Relaxed structures from a DFT study of these cases:
- Zn (P63/mmc)
- pseudomorphic Zn on Pd(100)

They can include metastable forms and reference structures, such as a clean host or a free molecule. Learned potentials proposed many of the starting structures, and made any amorphous part.

Whole layers (Pd9Zn, net moment 3.1 μB), relaxed in r2SCAN+rVV10 with the first 2 atoms held:
10
Lattice="2.7509 0 0 0 2.7509 0 0 0 37.6" pbc="T T F"
Pd 0 0 2
Pd 1.375 1.375 3.945
Pd 0 0 5.885
Pd 1.375 1.375 7.839
Pd 0 0 9.793
Pd 1.375 1.375 11.741
Pd 0 0 13.685
Pd 1.375 1.375 15.641
Pd 0 0 17.661
Zn 1.375 1.375 19.283

Whole layers (Pd9Zn), relaxed in PBEsol with the first 2 atoms held:
10
Lattice="2.7403 0 0 0 2.7403 0 0 0 37.4549" pbc="T T F"
Pd 0 0 1.992
Pd 1.37 1.37 3.93
Pd 0 0 5.862
Pd 1.37 1.37 7.798
Pd 0 0 9.734
Pd 1.37 1.37 11.67
Pd 0 0 13.608
Pd 1.37 1.37 15.555
Pd 0 0 17.558
Zn 1.37 1.37 19.195

Whole layers (Pd9Zn), relaxed in rev-vdW-DF2 with the first 2 atoms held:
10
Lattice="2.769 0 0 0 2.769 0 0 0 37.8474" pbc="T T F"
Pd 0 0 2.013
Pd 1.385 1.385 3.971
Pd 0 0 5.924
Pd 1.385 1.385 7.881
Pd 0 0 9.837
Pd 1.385 1.385 11.793
Pd 0 0 13.753
Pd 1.385 1.385 15.721
Pd 0 0 17.748
Zn 1.385 1.385 19.405

Whole layers (Pd9Zn, net moment 2 μB), relaxed in RPBE with the first 2 atoms held:
10
Lattice="2.8144 0 0 0 2.8144 0 0 0 38.4671" pbc="T T F"
Pd 0 0 2.046
Pd 1.407 1.407 4.036
Pd 0 0 6.019
Pd 1.407 1.407 8.012
Pd 0 0 10.005
Pd 1.407 1.407 11.995
Pd 0 0 13.986
Pd 1.407 1.407 15.987
Pd 0 0 18.052
Zn 1.407 1.407 19.711

Whole layers (Pd9Zn2, net moment 3.1 μB), relaxed in r2SCAN+rVV10 with the first 2 atoms held:
11
Lattice="2.7509 0 0 0 2.7509 0 0 0 37.6" pbc="T T F"
Pd 0 0 2
Pd 1.375 1.375 3.945
Pd 0 0 5.884
Pd 1.375 1.375 7.837
Pd 2.751 2.751 9.791
Pd 1.375 1.375 11.74
Pd 2.75 2.75 13.681
Pd 1.375 1.375 15.642
Pd 2.75 2.75 17.644
Zn 1.374 1.374 19.319
Zn 2.75 2.75 21.182

Whole layers (Pd9Zn2), relaxed in PBEsol with the first 2 atoms held:
11
Lattice="2.7403 0 0 0 2.7403 0 0 0 37.4549" pbc="T T F"
Pd 0 0 1.992
Pd 1.37 1.37 3.93
Pd 0 0 5.862
Pd 1.37 1.37 7.799
Pd 0 0 9.734
Pd 1.37 1.37 11.67
Pd 0 0 13.606
Pd 1.37 1.37 15.558
Pd 0 0 17.545
Zn 1.37 1.37 19.233
Zn 0 0 21.122

Whole layers (Pd9Zn2), relaxed in rev-vdW-DF2 with the first 2 atoms held:
11
Lattice="2.769 0 0 0 2.769 0 0 0 37.8474" pbc="T T F"
Pd 0 0 2.013
Pd 1.385 1.385 3.971
Pd 0 0 5.923
Pd 1.385 1.385 7.88
Pd 0 0 9.836
Pd 1.385 1.385 11.792
Pd 0 0 13.748
Pd 1.385 1.385 15.721
Pd 0 0 17.732
Zn 1.385 1.385 19.431
Zn 0 0 21.421

Whole layers (Pd9Zn2, net moment 2 μB), relaxed in RPBE with the first 2 atoms held:
11
Lattice="2.8144 0 0 0 2.8144 0 0 0 38.4671" pbc="T T F"
Pd 0 0 2.046
Pd 1.407 1.407 4.036
Pd 0 0 6.019
Pd 1.407 1.407 8.012
Pd 0 0 10.004
Pd 1.407 1.407 11.995
Pd 0 0 13.983
Pd 1.407 1.407 15.989
Pd 0 0 18.036
Zn 1.407 1.407 19.748
Zn 0 0 21.793

Whole layers (Pd9Zn3), relaxed in PBEsol with the first 2 atoms held:
12
Lattice="2.7403 0 0 0 2.7403 0 0 0 37.4549" pbc="T T F"
Pd 0 0 1.992
Pd 1.37 1.37 3.93
Pd 0 0 5.862
Pd 1.37 1.37 7.798
Pd 0 0 9.734
Pd 1.37 1.37 11.67
Pd 0 0 13.605
Pd 1.37 1.37 15.556
Pd 0 0 17.541
Zn 1.37 1.37 19.246
Zn 0 0 21.135
Zn 1.37 1.37 23

Whole layers (Pd9Zn3), relaxed in rev-vdW-DF2 with the first 2 atoms held:
12
Lattice="2.769 0 0 0 2.769 0 0 0 37.8474" pbc="T T F"
Pd 0 0 2.013
Pd 1.385 1.385 3.971
Pd 2.769 2.769 5.923
Pd 1.384 1.384 7.88
Pd 2.768 2.768 9.836
Pd 1.383 1.383 11.793
Pd 2.768 2.768 13.748
Pd 1.383 1.383 15.721
Pd 2.768 2.768 17.729
Zn 1.383 1.383 19.445
Zn 2.767 2.767 21.415
Zn 1.38 1.38 23.434

Whole layers (Pd9Zn3, net moment 2 μB), relaxed in RPBE with the first 2 atoms held:
12
Lattice="2.8144 0 0 0 2.8144 0 0 0 38.4671" pbc="T T F"
Pd 0 0 2.046
Pd 1.407 1.407 4.036
Pd 0 0 6.019
Pd 1.407 1.407 8.012
Pd 2.814 2.814 10.005
Pd 1.407 1.407 11.996
Pd 2.814 2.814 13.983
Pd 1.407 1.407 15.989
Pd 2.814 2.814 18.033
Zn 1.407 1.407 19.763
Zn 0 0 21.798
Zn 1.407 1.407 23.874

Whole layers (Pd9Zn3, net moment 3.1 μB), relaxed in r2SCAN+rVV10 with the first 2 atoms held:
12
Lattice="2.7509 0 0 0 2.7509 0 0 0 37.6" pbc="T T F"
Pd 0 0 2
Pd 1.375 1.375 3.945
Pd 0 0 5.885
Pd 1.375 1.375 7.838
Pd 2.75 2.75 9.792
Pd 1.375 1.375 11.74
Pd 2.75 2.75 13.681
Pd 1.375 1.375 15.64
Pd 2.75 2.75 17.638
Zn 1.375 1.375 19.329
Zn 2.75 2.75 21.191
Zn 1.375 1.375 23.014

Whole layers (Pd9Zn, net moment 2.7 μB), relaxed in r2SCAN+rVV10 with the first 2 atoms held:
10
Lattice="2.7509 0 0 0 2.7509 0 0 0 37.6" pbc="T T F"
Pd 0 0 2
Pd 1.375 1.375 3.945
Pd 0 0 5.886
Pd 1.375 1.375 7.841
Pd 0 0 9.792
Pd 1.375 1.375 11.736
Pd 0 0 13.693
Pd 1.375 1.375 15.686
Zn 0 0 17.427
Pd 1.375 1.375 19.123

Whole layers (Pd9Zn), relaxed in PBEsol with the first 2 atoms held:
10
Lattice="2.7403 0 0 0 2.7403 0 0 0 37.4549" pbc="T T F"
Pd 0 0 1.992
Pd 1.37 1.37 3.93
Pd 0 0 5.862
Pd 1.37 1.37 7.798
Pd 0 0 9.732
Pd 1.37 1.37 11.669
Pd 0 0 13.619
Pd 1.37 1.37 15.598
Zn 0 0 17.355
Pd 1.37 1.37 19.057

Whole layers (Pd9Zn), relaxed in rev-vdW-DF2 with the first 2 atoms held:
10
Lattice="2.769 0 0 0 2.769 0 0 0 37.8474" pbc="T T F"
Pd 0 0 2.013
Pd 1.385 1.385 3.971
Pd 0 0 5.923
Pd 1.385 1.385 7.879
Pd 0 0 9.833
Pd 1.385 1.385 11.79
Pd 0 0 13.761
Pd 1.385 1.385 15.763
Zn 0 0 17.532
Pd 1.385 1.385 19.255

Whole layers (Pd9Zn, net moment 1.7 μB), relaxed in RPBE with the first 2 atoms held:
10
Lattice="2.8144 0 0 0 2.8144 0 0 0 38.4671" pbc="T T F"
Pd 0 0 2.046
Pd 1.407 1.407 4.036
Pd 0 0 6.02
Pd 1.407 1.407 8.012
Pd 0 0 10.003
Pd 1.407 1.407 11.993
Pd 0 0 13.997
Pd 1.407 1.407 16.033
Zn 0 0 17.828
Pd 1.407 1.407 19.572
